Relaxed structures: Fm-3m Ir(100) on Pnma SrZrO3(101)

9 cells of Ir(100) on 1 of SrZrO3(101), with [01-1] along [010]; the film is strained by +1.0% and +0.9% in the plane and −0.6% along its normal. The learned potential PET-MAD placed the film on the substrate, for up to three pairs of terminations. DFT then relaxed up to 6 Å on each side of the interface, with the rest of the substrate held and the rest of the film rigid, and the same atoms of each slab alone.

The interface (Ir63O60Sr20Zr20), relaxed in r2SCAN+rVV10:
163
Lattice="8.203 0 0 0 8.208 0 0 0 46.08" pbc="T T F"
O 0.373 7.87 6.949
O 3.73 7.867 6.949
Sr 2.051 1.557 7.019
O 4.453 4.135 6.974
O 7.848 4.135 6.974
Sr 2.055 6.104 7.046
Sr 6.156 2.248 7.147
Sr 6.151 6.005 7.192
O 6.153 0.186 8.564
O 0.395 1.924 8.764
O 3.704 1.923 8.764
O 2.05 4.441 8.82
Zr 0.016 3.983 8.977
Zr 4.086 3.981 8.977
Zr 4.129 8.081 8.958
Zr 8.176 8.08 8.958
O 6.152 3.54 9.242
O 4.501 6.032 9.231
O 7.802 6.033 9.23
O 2.051 7.771 9.307
Sr 2.05 1.841 10.916
Sr 2.051 5.9 10.995
O 4.419 0.168 11.056
O 7.887 0.168 11.056
O 0.321 3.709 11.074
O 3.78 3.709 11.074
Sr 6.152 2.035 11.223
Sr 6.152 6.192 11.176
O 6.152 4.231 12.733
O 0.313 6.062 12.799
O 3.789 6.062 12.799
O 2.051 0.279 12.885
Zr 0 4.011 13.107
Zr 4.102 4.011 13.107
Zr 0 8.115 13.107
Zr 4.102 8.115 13.107
O 6.152 7.742 13.33
O 4.414 1.96 13.416
O 7.89 1.96 13.416
O 2.051 3.791 13.482
Sr 2.051 5.977 15.009
Sr 2.051 1.823 15.059
O 4.414 4.335 15.158
O 7.89 4.335 15.158
O 0.313 7.822 15.16
O 3.789 7.822 15.16
Sr 6.152 2.126 15.259
Sr 6.152 6.18 15.31
O 6.152 0.158 16.837
O 0.313 1.989 16.903
O 3.789 1.989 16.903
O 2.051 4.414 16.988
Zr 0 4.042 17.211
Zr 4.102 4.042 17.211
Zr 0 8.146 17.211
Zr 4.102 8.146 17.211
O 6.152 3.67 17.434
O 4.414 6.095 17.52
O 7.89 6.095 17.52
O 2.051 7.926 17.585
Sr 2.051 1.904 19.113
Sr 2.051 5.958 19.163
O 4.414 0.262 19.262
O 7.89 0.262 19.262
O 0.313 3.749 19.264
O 3.789 3.749 19.264
Sr 6.152 2.107 19.414
Sr 6.152 6.261 19.363
O 6.152 4.293 20.941
O 0.301 6.126 20.981
O 3.79 6.122 21.007
O 2.037 0.323 21.072
Zr 4.106 4.074 21.311
Zr 8.201 4.08 21.304
Zr 4.092 8.185 21.313
Zr 8.191 8.181 21.311
O 6.14 7.812 21.526
O 4.396 2.023 21.585
O 7.904 2.027 21.599
O 2.054 3.869 21.666
Sr 2.041 6.037 23.13
Sr 2.031 1.906 23.252
Sr 6.145 2.261 23.44
O 4.529 4.407 23.372
O 7.876 4.472 23.365
O 0.307 7.806 23.377
O 3.674 7.854 23.365
Sr 6.152 6.238 23.501
O 6.082 0.15 24.785
O 0.093 2.069 24.781
O 3.969 2.058 24.782
O 2.083 4.24 24.792
Zr 4.11 0.106 25.341
Zr 8.074 0.123 25.336
Zr 4.02 4.021 25.361
Zr 0.118 4.062 25.353
O 6.246 3.708 25.736
O 4.272 6.153 25.682
O 1.948 0.084 25.772
O 7.78 6.16 25.766
Ir 6.934 3.348 27.738
Ir 4.277 6.118 27.742
Ir 7.083 6.155 27.741
Ir 1.61 0.646 27.757
Ir 7.017 0.65 27.911
Ir 1.541 3.378 27.883
Ir 1.573 6.051 27.885
Ir 4.312 0.663 27.998
Ir 4.238 3.342 27.99
Ir 0.177 2.014 29.645
Ir 5.672 4.778 29.646
Ir 2.868 1.971 29.735
Ir 5.681 2.029 29.747
Ir 0.148 4.731 29.664
Ir 2.919 4.769 29.7
Ir 5.678 7.426 29.662
Ir 0.204 7.486 29.676
Ir 2.92 7.454 29.693
Ir 1.538 0.621 31.613
Ir 4.292 0.632 31.609
Ir 7.023 0.628 31.605
Ir 1.535 3.385 31.603
Ir 4.281 3.387 31.602
Ir 7.018 3.389 31.609
Ir 1.538 6.099 31.603
Ir 4.292 6.108 31.607
Ir 7.033 6.115 31.604
Ir 0.181 2.006 33.524
Ir 2.915 2.006 33.524
Ir 5.65 2.006 33.524
Ir 0.181 4.742 33.524
Ir 2.915 4.742 33.524
Ir 5.65 4.742 33.524
Ir 0.181 7.478 33.524
Ir 2.915 7.478 33.524
Ir 5.65 7.478 33.524
Ir 1.549 0.637 35.443
Ir 4.284 0.637 35.443
Ir 7.018 0.637 35.443
Ir 1.549 3.373 35.443
Ir 4.284 3.373 35.443
Ir 7.018 3.373 35.443
Ir 1.549 6.109 35.443
Ir 4.284 6.109 35.443
Ir 7.018 6.109 35.443
Ir 0.184 2.003 37.36
Ir 2.918 2.003 37.36
Ir 5.652 2.003 37.36
Ir 0.184 4.739 37.36
Ir 2.918 4.739 37.36
Ir 5.652 4.739 37.36
Ir 0.184 7.475 37.36
Ir 2.918 7.475 37.36
Ir 5.652 7.475 37.36
Ir 1.553 0.633 39.164
Ir 4.287 0.633 39.164
Ir 7.022 0.633 39.164
Ir 1.553 3.369 39.164
Ir 4.287 3.369 39.164
Ir 7.022 3.369 39.164
Ir 1.553 6.105 39.164
Ir 4.287 6.105 39.164
Ir 7.022 6.105 39.164

The strained slab of Fm-3m Ir(100) alone (Ir63), relaxed in r2SCAN+rVV10:
63
Lattice="8.203 0 0 0 8.208 0 0 0 25.6" pbc="T T F"
Ir 1.538 0.63 7.142
Ir 4.273 0.63 7.142
Ir 7.007 0.63 7.142
Ir 1.538 3.366 7.142
Ir 4.273 3.366 7.142
Ir 7.007 3.366 7.142
Ir 1.538 6.102 7.142
Ir 4.273 6.102 7.142
Ir 7.007 6.102 7.142
Ir 0.171 1.999 8.962
Ir 2.905 1.999 8.962
Ir 5.639 1.999 8.962
Ir 0.171 4.735 8.962
Ir 2.905 4.735 8.962
Ir 5.639 4.735 8.962
Ir 0.171 7.471 8.962
Ir 2.905 7.471 8.962
Ir 5.639 7.471 8.962
Ir 1.538 0.631 10.875
Ir 4.272 0.631 10.875
Ir 7.007 0.631 10.875
Ir 1.538 3.367 10.875
Ir 4.272 3.367 10.875
Ir 7.007 3.367 10.875
Ir 1.538 6.103 10.875
Ir 4.272 6.103 10.875
Ir 7.007 6.103 10.875
Ir 0.17 1.999 12.799
Ir 2.905 1.999 12.799
Ir 5.639 1.999 12.799
Ir 0.17 4.735 12.799
Ir 2.905 4.735 12.799
Ir 5.639 4.735 12.799
Ir 0.17 7.471 12.799
Ir 2.905 7.471 12.799
Ir 5.639 7.471 12.799
Ir 1.538 0.63 14.718
Ir 4.273 0.63 14.718
Ir 7.007 0.63 14.718
Ir 1.538 3.366 14.718
Ir 4.273 3.366 14.718
Ir 7.007 3.366 14.718
Ir 1.538 6.102 14.718
Ir 4.273 6.102 14.718
Ir 7.007 6.102 14.718
Ir 0.173 1.996 16.635
Ir 2.907 1.996 16.635
Ir 5.641 1.996 16.635
Ir 0.173 4.732 16.635
Ir 2.907 4.732 16.635
Ir 5.641 4.732 16.635
Ir 0.173 7.468 16.635
Ir 2.907 7.468 16.635
Ir 5.641 7.468 16.635
Ir 1.542 0.626 18.439
Ir 4.277 0.626 18.439
Ir 7.011 0.626 18.439
Ir 1.542 3.362 18.439
Ir 4.277 3.362 18.439
Ir 7.011 3.362 18.439
Ir 1.542 6.098 18.439
Ir 4.277 6.098 18.439
Ir 7.011 6.098 18.439

The interface (Ir63O60Sr20Zr20), relaxed in r2SCAN+rVV10:
163
Lattice="8.203 0 0 0 8.208 0 0 0 46.08" pbc="T T F"
O 6.154 3.922 6.863
O 0.106 6.015 7.013
O 4.003 6.015 7.013
O 2.052 0.025 7.064
Zr 4.168 3.995 7.257
Zr 8.138 3.996 7.258
Zr 0.025 8.034 7.29
Zr 4.075 8.034 7.288
O 4.171 1.909 7.521
O 8.139 1.91 7.524
O 2.054 3.882 7.455
O 6.154 8.02 7.513
Sr 2.05 1.871 9.016
Sr 2.05 5.934 8.99
Sr 6.152 1.986 9.145
O 4.437 4.248 9.211
O 7.872 4.251 9.212
O 0.28 7.743 9.237
O 3.824 7.745 9.237
Sr 6.151 6.165 9.286
O 6.153 0.105 10.883
O 0.333 1.929 10.974
O 3.768 1.929 10.974
O 2.051 4.365 11.016
Zr 4.108 3.972 11.277
Zr 8.196 3.973 11.277
Zr 4.102 8.098 11.285
Zr 8.201 8.098 11.285
O 6.152 3.607 11.489
O 4.414 6.033 11.574
O 7.89 6.033 11.574
O 2.051 7.864 11.64
Sr 2.051 1.842 13.167
Sr 2.051 5.896 13.218
O 4.414 0.2 13.317
O 7.89 0.2 13.317
O 0.313 3.687 13.319
O 3.789 3.687 13.319
Sr 6.152 6.199 13.418
Sr 6.152 2.045 13.468
O 6.152 4.231 14.996
O 2.051 0.279 15.147
O 0.313 6.062 15.061
O 3.789 6.062 15.061
Zr 0 4.011 15.37
Zr 4.102 4.011 15.37
Zr 0 8.115 15.37
Zr 4.102 8.115 15.37
O 6.152 7.742 15.593
O 4.414 1.96 15.678
O 7.89 1.96 15.678
O 2.051 3.791 15.744
Sr 2.051 1.823 17.322
Sr 2.051 5.977 17.271
O 4.414 4.335 17.421
O 7.89 4.335 17.421
O 0.313 7.822 17.423
O 3.789 7.822 17.423
Sr 6.152 2.126 17.522
Sr 6.152 6.18 17.572
O 6.152 0.158 19.099
O 0.313 1.989 19.165
O 3.789 1.989 19.165
O 2.051 4.414 19.251
Zr 0 4.042 19.474
Zr 4.102 4.042 19.474
Zr 0 8.146 19.474
Zr 4.102 8.146 19.474
O 6.152 3.67 19.697
O 4.414 6.095 19.782
O 7.89 6.095 19.782
O 2.051 7.926 19.848
Sr 2.051 1.866 21.396
Sr 2.051 5.958 21.416
O 4.323 0.304 21.512
O 7.982 0.305 21.512
O 0.326 3.762 21.525
O 3.777 3.762 21.525
Sr 6.152 2.058 21.631
Sr 6.152 6.224 21.59
O 6.153 4.202 23.204
O 0.201 6.129 23.209
O 3.901 6.129 23.208
O 2.051 0.171 23.5
O 6.153 7.972 23.536
Zr 0.013 4.099 23.577
Zr 4.089 4.099 23.578
Zr 4.119 8.174 23.598
Zr 8.186 8.175 23.597
O 4.239 2.032 23.858
O 8.066 2.032 23.857
O 2.051 3.994 23.931
Sr 2.051 1.959 25.342
Sr 6.153 6.191 25.333
Sr 6.153 2.297 25.443
Sr 2.05 6.146 25.36
O 4.479 4.395 25.617
O 7.828 4.395 25.616
O 4.174 7.765 25.631
O 8.132 7.765 25.631
Ir 4.679 4.627 27.726
Ir 7.63 4.625 27.725
Ir 4.675 7.579 27.726
Ir 7.634 7.581 27.725
Ir 2.053 4.696 28.041
Ir 2.052 1.993 28.146
Ir 4.742 1.984 28.056
Ir 7.566 1.984 28.056
Ir 2.053 7.498 28.07
Ir 6.155 6.092 29.543
Ir 6.154 0.536 29.702
Ir 6.154 3.43 29.71
Ir 0.618 6.092 29.72
Ir 3.488 6.091 29.72
Ir 0.656 0.589 29.845
Ir 3.449 0.59 29.846
Ir 0.645 3.402 29.828
Ir 3.459 3.401 29.828
Ir 2.052 1.996 31.698
Ir 4.822 1.993 31.675
Ir 7.486 1.993 31.674
Ir 2.053 4.764 31.676
Ir 4.814 4.753 31.676
Ir 7.494 4.753 31.676
Ir 2.053 7.431 31.683
Ir 4.814 7.438 31.676
Ir 7.494 7.438 31.676
Ir 0.685 0.626 33.596
Ir 3.419 0.626 33.596
Ir 6.154 0.626 33.596
Ir 0.685 3.362 33.596
Ir 3.419 3.362 33.596
Ir 6.154 3.362 33.596
Ir 0.685 6.098 33.596
Ir 3.419 6.098 33.596
Ir 6.154 6.098 33.596
Ir 2.053 1.993 35.515
Ir 4.788 1.993 35.515
Ir 7.522 1.993 35.515
Ir 2.053 4.729 35.515
Ir 4.788 4.729 35.515
Ir 7.522 4.729 35.515
Ir 2.053 7.465 35.515
Ir 4.788 7.465 35.515
Ir 7.522 7.465 35.515
Ir 0.688 0.623 37.432
Ir 3.422 0.623 37.432
Ir 6.156 0.623 37.432
Ir 0.688 3.358 37.432
Ir 3.422 3.358 37.432
Ir 6.156 3.358 37.432
Ir 0.688 6.094 37.432
Ir 3.422 6.094 37.432
Ir 6.156 6.094 37.432
Ir 2.057 1.988 39.236
Ir 4.792 1.988 39.236
Ir 7.526 1.988 39.236
Ir 2.057 4.724 39.236
Ir 4.792 4.724 39.236
Ir 7.526 4.724 39.236
Ir 2.057 7.46 39.236
Ir 4.792 7.46 39.236
Ir 7.526 7.46 39.236
